Relaxed structures: ZnO/Mg0.3125Cd0.25Zn0.4375O on ZnO(10−10)

Each layer is strained to the substrate's lattice, and an alloy is one quasirandom cell.

Bulk Mg0.3125Cd0.25Zn0.4375O, strained in its (10-10) plane (4 Cd, 5 Mg, 16 O and 7 Zn atoms), relaxed in r2SCAN+rVV10:
32
Lattice="10.428 0 0 0 6.456 0 0 -3.228 5.9558" pbc="T T T"
Mg 9.094 4.829 0.931
O 0.67 4.862 0.925
Cd 3.93 1.571 1.013
O 6.116 1.58 0.964
Zn 9.012 1.608 0.978
Cd 3.855 4.881 0.958
O 6.05 4.856 0.956
O 0.571 1.629 1.12
O 8.464 3.253 1.861
Mg 1.132 0.005 2.044
Zn 6.603 -0.028 2.037
O 8.587 -0.042 2.024
Zn 6.51 3.234 2.005
Zn 1.235 3.259 1.986
O 3.071 -0.007 2.204
O 3.19 3.23 2.153
Mg 3.932 -0.005 3.922
O 5.91 0.011 3.905
O 0.565 0.124 3.907
O 0.806 3.147 3.889
Mg 3.909 3.212 3.938
O 5.919 3.198 3.921
Cd 9.068 3.211 3.913
Zn 9.042 0.027 3.969
O 3.297 1.592 4.839
O 3.479 -1.616 4.872
Zn 6.471 -1.612 4.941
Zn 1.3 1.598 4.973
Mg 6.484 1.591 4.972
Cd 1.286 -1.558 5.052
O 8.447 -1.508 5.055
O 8.415 1.515 5.068

A superlattice of the two layers (8 Cd, 10 Mg, 64 O and 46 Zn atoms), relaxed in r2SCAN:
128
Lattice="10.428 0 0 0 6.456 0 0 0 23.0956" pbc="T T T"
O 0.676 4.84 0.843
O 5.847 4.84 0.836
Zn 3.942 1.612 0.931
O 5.917 1.617 0.869
Zn 9.018 1.641 0.938
Zn 3.869 4.837 0.888
Zn 9.111 4.818 0.884
O 0.558 1.618 1.092
O 3.247 3.222 1.829
Zn 6.494 3.255 1.824
Zn 6.498 6.431 1.811
O 8.472 6.429 1.841
O 3.247 6.455 1.824
Zn 1.267 3.258 1.891
O 8.461 3.26 1.899
Zn 1.265 6.428 1.877
Zn 3.892 3.223 3.691
O 5.866 3.222 3.7
Zn 9.108 3.227 3.746
O 0.648 6.432 3.743
Zn 3.896 6.449 3.686
O 5.873 6.446 3.689
Zn 9.098 6.439 3.708
O 0.655 3.238 3.755
O 3.257 1.606 4.61
Zn 6.503 1.605 4.638
O 3.265 4.838 4.616
Zn 1.278 1.602 4.658
O 8.477 1.599 4.66
Zn 1.291 4.84 4.692
Zn 6.497 4.833 4.652
O 8.469 4.84 4.676
O 0.654 1.606 6.529
Zn 3.899 1.608 6.465
O 5.877 1.603 6.519
Zn 9.106 1.604 6.527
O 0.65 4.832 6.548
Zn 3.901 4.83 6.472
O 5.878 4.826 6.531
Zn 9.103 4.826 6.535
O 3.263 3.218 7.387
O 3.264 6.448 7.376
Zn 1.287 3.217 7.476
Zn 6.497 3.209 7.484
O 8.47 3.213 7.479
Zn 1.29 6.45 7.469
Zn 6.496 6.445 7.473
O 8.467 6.447 7.461
Zn 3.901 3.225 9.24
Zn 3.898 6.447 9.227
O 0.642 3.231 9.334
Zn 9.099 3.222 9.346
O 0.65 6.444 9.328
Zn 9.11 6.44 9.312
O 5.883 3.215 9.378
O 5.878 6.444 9.363
O 3.209 1.606 10.093
O 3.206 4.838 10.105
Zn 1.235 1.61 10.273
Zn 6.54 1.594 10.317
O 8.514 1.588 10.288
Zn 1.235 4.836 10.309
Zn 6.55 4.835 10.305
O 8.523 4.847 10.299
Cd 3.888 1.572 12.141
Cd 3.918 4.883 12.144
O 0.689 1.605 12.159
O 6.073 1.583 12.237
Zn 9.119 1.589 12.166
O 0.656 4.858 12.204
O 6.109 4.861 12.238
Mg 9.102 4.856 12.169
O 8.5 3.226 13.017
Zn 1.28 3.221 13.143
Mg 1.185 0.02 13.217
Zn 6.541 3.214 13.243
O 8.606 6.444 13.236
Zn 6.622 0.003 13.285
O 3.234 3.234 13.343
O 3.117 6.447 13.401
O 0.82 3.124 15.044
Mg 3.944 0.003 15.134
O 5.917 0.027 15.136
O 0.589 0.144 15.071
Mg 3.931 3.217 15.134
O 5.938 3.21 15.143
Cd 9.082 3.215 15.092
Zn 9.065 0.043 15.177
O 3.319 1.604 16.052
O 3.488 4.841 16.079
Zn 1.325 1.6 16.161
Mg 6.499 1.606 16.176
Cd 1.291 4.891 16.194
Zn 6.486 4.862 16.151
O 8.471 4.953 16.24
O 8.428 1.531 16.268
O 0.682 1.643 18.067
O 6.045 1.638 18.095
Mg 9.112 1.609 18.08
Cd 3.851 1.662 18.143
O 6.108 4.828 18.108
Zn 9.031 4.853 18.124
Cd 3.92 4.811 18.189
O 0.596 4.862 18.236
O 8.481 0.038 19.014
Zn 1.237 0.033 19.124
Zn 6.519 0.024 19.138
O 8.592 3.197 19.146
Mg 1.135 3.244 19.175
Zn 6.603 3.212 19.155
O 3.188 0.012 19.354
O 3.064 3.233 19.4
O 5.875 3.255 20.997
O 0.559 3.352 21.033
O 0.796 6.382 21.026
O 5.898 6.441 21.032
Mg 3.913 3.233 21.126
Zn 9.035 3.259 21.092
Mg 3.903 6.454 21.143
Cd 9.059 6.45 21.088
Zn 6.419 1.64 22.037
O 3.507 1.624 22.121
Zn 1.345 4.826 22.064
O 3.337 4.832 22.091
Mg 6.432 4.827 22.053
Cd 1.319 1.679 22.171
O 8.395 1.748 22.177
O 8.357 4.729 22.184
